Relaxed structures: Fm-3m Rb2S(110) on Fm-3m SnTe(110)

2 cells of Rb2S(110) on 3 of SnTe(110), with [001] along [1-1-2]; the film is strained by +0.6% and +0.6% in the plane and −0.4% along its normal. The learned potential PET-MAD placed the film on the substrate, for up to three pairs of terminations. DFT then relaxed up to 6 Å on each side of the interface, with the rest of the substrate held and the rest of the film rigid, and the same atoms of each slab alone.

The interface (28 Rb, 14 S, 30 Sn and 30 Te atoms), relaxed in r2SCAN+rVV10:
102
Lattice="4.4811 6.3372 0 -8.9622 6.3372 0 0 0 53.76" pbc="T T F"
Te -6.725 6.263 7.13
Te -2.244 6.263 7.13
Te 2.237 6.263 7.13
Sn -2.241 3.332 7.226
Sn 2.24 3.332 7.226
Sn -2.241 9.669 7.226
Te -0.003 3.12 9.237
Sn -4.478 6.334 9.162
Sn 0.003 6.334 9.162
Te -4.484 9.457 9.237
Te -0.003 9.457 9.237
Sn -4.478 12.671 9.162
Sn -2.24 3.169 11.615
Sn 2.241 3.169 11.615
Te -6.722 6.337 11.615
Te -2.24 6.337 11.615
Te 2.24 6.337 11.615
Sn -2.24 9.506 11.615
Sn 0 0 13.855
Te -4.481 3.169 13.855
Te 0 3.169 13.855
Sn -4.481 6.337 13.855
Sn 0 6.337 13.855
Te -4.481 9.506 13.855
Sn -2.24 3.169 16.096
Sn 2.24 3.169 16.096
Te -6.722 6.337 16.096
Te -2.24 6.337 16.096
Te 2.24 6.337 16.096
Sn -2.24 9.506 16.096
Sn 0 0 18.336
Te -4.481 3.169 18.336
Te 0 3.169 18.336
Sn -4.481 6.337 18.336
Sn 0 6.337 18.336
Te -4.481 9.506 18.336
Sn -2.24 3.169 20.577
Sn 2.241 3.169 20.577
Te -6.722 6.337 20.577
Te -2.24 6.337 20.577
Te 2.24 6.337 20.577
Sn -2.24 9.506 20.577
Te -0.014 3.187 22.745
Sn 0 6.213 22.716
Te 0.016 9.482 22.749
Sn -4.473 12.561 22.696
Sn -4.352 6.209 22.777
Te -4.497 9.514 22.758
Te -6.709 6.33 24.956
Te -2.27 6.313 25.104
Sn -2.204 9.382 25.112
Sn -6.703 9.461 25.133
Sn -2.204 3.123 25.221
Te 2.288 6.314 25.234
Sn -4.515 6.192 27.006
Sn -4.348 12.439 26.974
Te -4.465 9.488 27.117
Te -4.475 3.25 27.201
Te -0.018 3.047 27.312
Sn 0.562 5.834 27.844
Rb -6.424 8.221 29.942
Rb -2.377 5.06 30.027
S 1.582 5.334 30.078
Rb -4.05 11.176 30.349
Rb -0.05 8.265 30.475
S -3.21 8.104 30.718
Rb 0.262 3.603 32.819
S -7.649 6.769 32.923
S -3.07 3.53 32.966
Rb 2.537 6.777 32.962
Rb -1.996 9.899 33.11
Rb -4.356 6.606 33.182
Rb -2 5.161 35.7
S 1.361 5.161 35.7
Rb -6.481 8.329 35.7
S -3.12 8.329 35.7
Rb 0.241 8.329 35.7
Rb -4.24 11.498 35.7
S -3.12 3.576 38.416
Rb 0.241 3.576 38.416
S -7.601 6.745 38.416
Rb -4.24 6.745 38.416
Rb 2.482 6.745 38.416
Rb -2 9.914 38.416
Rb -2 5.161 41.133
S 1.361 5.161 41.133
Rb -6.481 8.329 41.133
S -3.12 8.329 41.133
Rb 0.241 8.329 41.133
Rb -4.24 11.498 41.133
Rb 0.224 3.554 43.798
Rb -4.257 6.722 43.798
Rb 2.496 6.768 43.803
Rb -1.985 9.936 43.803
S -3.126 3.578 43.953
S -7.607 6.746 43.953
S 1.356 5.159 46.379
S -3.125 8.327 46.379
Rb -1.938 5.253 46.612
Rb 0.177 8.232 46.611
Rb -6.419 8.422 46.612
Rb -4.304 11.401 46.611

The strained slab of Fm-3m Rb2S(110) alone (28 Rb and 14 S atoms), relaxed in r2SCAN+rVV10:
42
Lattice="4.4811 6.3372 0 -8.9622 6.3372 0 0 0 30.24" pbc="T T F"
Rb -1.939 5.29 6.942
Rb 0.176 8.265 6.936
Rb -4.307 11.441 6.923
Rb -6.42 8.462 6.959
S 1.354 5.192 7.17
S -3.123 8.365 7.168
S -3.126 3.607 9.598
S -7.609 6.776 9.596
Rb 0.219 3.578 9.736
Rb -4.26 6.746 9.736
Rb 2.5 6.803 9.739
Rb -1.981 9.975 9.738
Rb -2.004 5.187 12.405
S 1.357 5.187 12.405
Rb -6.485 8.355 12.405
S -3.124 8.355 12.405
Rb 0.237 8.355 12.405
Rb -4.244 11.524 12.405
S -3.124 3.603 15.121
Rb 0.237 3.603 15.121
S -7.605 6.771 15.121
Rb -4.244 6.771 15.121
Rb 2.477 6.771 15.121
Rb -2.004 9.94 15.121
Rb -2.004 5.187 17.838
S 1.357 5.187 17.838
Rb -6.485 8.355 17.838
S -3.124 8.355 17.838
Rb 0.237 8.355 17.838
Rb -4.244 11.524 17.838
Rb 0.22 3.58 20.503
Rb -4.262 6.749 20.503
Rb 2.492 6.794 20.508
Rb -1.989 9.962 20.508
S -3.13 3.604 20.658
S -7.611 6.772 20.658
S 1.352 5.185 23.084
S -3.129 8.354 23.084
Rb -1.942 5.279 23.318
Rb 0.173 8.259 23.316
Rb -6.423 8.448 23.318
Rb -4.308 11.427 23.316
